Relaxed surfaces of MnV2O5 (Cmcm)

Miller indices refer to the conventional cell with roughly a = 3.7 Å, b = 10.3 Å, c = 11.1 Å. A slab's termination, or an adsorbate's site, needn't be the most stable one. Unless it was free, the lattice is the bulk crystal's, which may come from another functional.

A (010) slab with H2O added as an adsorbate (2 H, 8 Mn, 41 O and 16 V atoms), relaxed in r2SCAN+U with the first 26 atoms held:
67
Lattice="7.3172 0 0 0 11.2117 0 0 0 23.8905" pbc="T T F"
O 0.029 6.761 5.991
O 3.688 6.765 5.986
O 0.031 10.055 5.996
O 3.693 10.072 5.997
Mn 0.028 2.786 6.972
Mn 3.685 2.781 6.972
V 0.026 6.654 7.562
V 3.684 6.656 7.557
V 0.026 10.15 7.568
V 3.685 10.156 7.57
O 1.858 2.789 7.668
O 5.516 2.789 7.665
O 0.034 0.911 8.013
O 3.693 0.914 8.024
O 0.038 4.674 7.993
O 3.696 4.675 7.987
O 1.856 6.425 8.301
O 5.512 6.425 8.3
O 1.853 10.376 8.306
O 5.513 10.377 8.309
O 0.034 8.399 8.506
O 3.693 8.402 8.502
V 1.861 1.037 8.713
V 5.524 1.038 8.712
V 1.868 4.552 8.694
V 5.524 4.553 8.692
Mn 1.872 8.388 9.525
Mn 5.523 8.391 9.524
O 1.852 1.422 10.293
O 5.512 1.423 10.292
O 1.859 4.185 10.278
O 5.515 4.186 10.276
O 2.023 7.017 11.129
O 5.478 7.018 11.128
O 1.877 9.794 11.086
O 5.63 9.794 11.086
Mn 1.916 2.818 11.882
Mn 5.565 2.819 11.88
V 1.952 6.661 12.714
V 5.532 6.662 12.714
V 1.908 10.162 12.668
V 5.58 10.161 12.667
O 0.086 2.812 12.894
O 3.746 2.777 12.929
O 1.932 0.832 13.104
O 5.577 0.832 13.104
O 1.942 4.777 13.113
O 5.566 4.778 13.112
O 0.084 6.528 13.34
O 3.744 10.316 13.316
O 0.085 10.311 13.384
O 3.742 6.528 13.518
O 1.935 8.426 13.688
O 5.565 8.427 13.685
V 3.753 1.02 13.817
V 0.094 1.064 13.833
V 0.094 4.571 13.822
V 3.753 4.535 13.881
Mn 0.093 8.412 14.361
Mn 3.751 8.467 14.574
O 3.749 0.948 15.429
O 0.09 1.168 15.407
O 3.749 4.349 15.446
O 0.088 4.494 15.398
H 3.764 10.716 16.031
O 3.773 9.724 16.252
H 3.8 9.63 17.205

A (010) slab with NH3 added as an adsorbate (3 H, 8 Mn, 1 N, 40 O and 16 V atoms), relaxed in r2SCAN+U with the first 26 atoms held:
68
Lattice="7.3172 0 0 0 11.2117 0 0 0 23.8905" pbc="T T F"
O 0.029 6.761 5.991
O 3.688 6.765 5.986
O 0.031 10.055 5.996
O 3.693 10.072 5.997
Mn 0.028 2.786 6.972
Mn 3.685 2.781 6.972
V 0.026 6.654 7.562
V 3.684 6.656 7.557
V 0.026 10.15 7.568
V 3.685 10.156 7.57
O 1.858 2.789 7.668
O 5.516 2.789 7.665
O 0.034 0.911 8.013
O 3.693 0.914 8.024
O 0.038 4.674 7.993
O 3.696 4.675 7.987
O 1.856 6.425 8.301
O 5.512 6.425 8.3
O 1.853 10.376 8.306
O 5.513 10.377 8.309
O 0.034 8.399 8.506
O 3.693 8.402 8.502
V 1.861 1.037 8.713
V 5.524 1.038 8.712
V 1.868 4.552 8.694
V 5.524 4.553 8.692
Mn 1.865 8.391 9.523
Mn 5.53 8.39 9.524
O 1.842 1.421 10.293
O 5.521 1.424 10.292
O 1.868 4.184 10.277
O 5.506 4.186 10.276
O 1.816 7.018 11.126
O 5.687 7.018 11.126
O 1.941 9.793 11.085
O 5.57 9.795 11.086
Mn 1.908 2.815 11.883
Mn 5.575 2.816 11.883
V 1.87 6.661 12.711
V 5.617 6.66 12.71
V 1.91 10.163 12.666
V 5.581 10.164 12.668
O 0.088 2.788 12.922
O 3.746 2.808 12.907
O 1.922 0.832 13.103
O 5.589 0.831 13.103
O 1.91 4.78 13.113
O 5.601 4.779 13.112
O 3.744 6.527 13.323
O 0.087 10.313 13.346
O 3.745 10.306 13.354
O 0.085 6.529 13.516
O 1.902 8.427 13.689
O 5.602 8.426 13.693
V 0.096 1.033 13.829
V 3.754 1.05 13.831
V 3.754 4.573 13.821
V 0.096 4.538 13.88
Mn 3.754 8.405 14.32
Mn 0.094 8.471 14.6
O 0.091 1.02 15.427
O 3.748 1.111 15.411
O 0.091 4.362 15.448
O 3.749 4.506 15.398
H 0.105 10.556 16.224
N 0.123 9.555 16.492
H 0.946 9.435 17.073
H 6.65 9.413 17.111

A (010) slab (8 Mn, 40 O and 16 V atoms), relaxed in r2SCAN+U with the first 26 atoms held:
64
Lattice="7.3172 0 0 0 11.2117 0 0 0 23.8905" pbc="T T F"
O 0.029 6.761 5.991
O 3.688 6.765 5.986
O 0.031 10.055 5.996
O 3.693 10.072 5.997
Mn 0.028 2.786 6.972
Mn 3.685 2.781 6.972
V 0.026 6.654 7.562
V 3.684 6.656 7.557
V 0.026 10.15 7.568
V 3.685 10.156 7.57
O 1.858 2.789 7.668
O 5.516 2.789 7.665
O 0.034 0.911 8.013
O 3.693 0.914 8.024
O 0.038 4.674 7.993
O 3.696 4.675 7.987
O 1.856 6.425 8.301
O 5.512 6.425 8.3
O 1.853 10.376 8.306
O 5.513 10.377 8.309
O 0.034 8.399 8.506
O 3.693 8.402 8.502
V 1.861 1.037 8.713
V 5.524 1.038 8.712
V 1.868 4.552 8.694
V 5.524 4.553 8.692
Mn 1.869 8.4 9.524
Mn 5.526 8.401 9.524
O 1.846 1.412 10.294
O 5.517 1.414 10.293
O 1.861 4.179 10.276
O 5.512 4.181 10.274
O 1.926 7.019 11.119
O 5.585 7.021 11.12
O 1.922 9.785 11.12
O 5.588 9.785 11.12
Mn 1.912 2.801 11.879
Mn 5.571 2.803 11.878
V 1.916 6.647 12.7
V 5.574 6.647 12.701
V 1.915 10.16 12.701
V 5.575 10.161 12.701
O 0.087 2.799 12.897
O 3.747 2.798 12.897
O 1.927 0.821 13.1
O 5.586 0.821 13.101
O 1.928 4.774 13.098
O 5.585 4.775 13.098
O 0.087 6.523 13.399
O 3.745 6.523 13.4
O 0.087 10.285 13.403
O 3.745 10.284 13.397
O 1.923 8.403 13.738
O 5.581 8.404 13.739
V 0.096 1.05 13.839
V 3.755 1.049 13.837
V 0.096 4.547 13.838
V 3.755 4.547 13.838
Mn 0.095 8.403 14.432
Mn 3.753 8.404 14.432
O 3.75 1.147 15.409
O 0.092 1.155 15.41
O 0.091 4.444 15.409
O 3.749 4.448 15.41
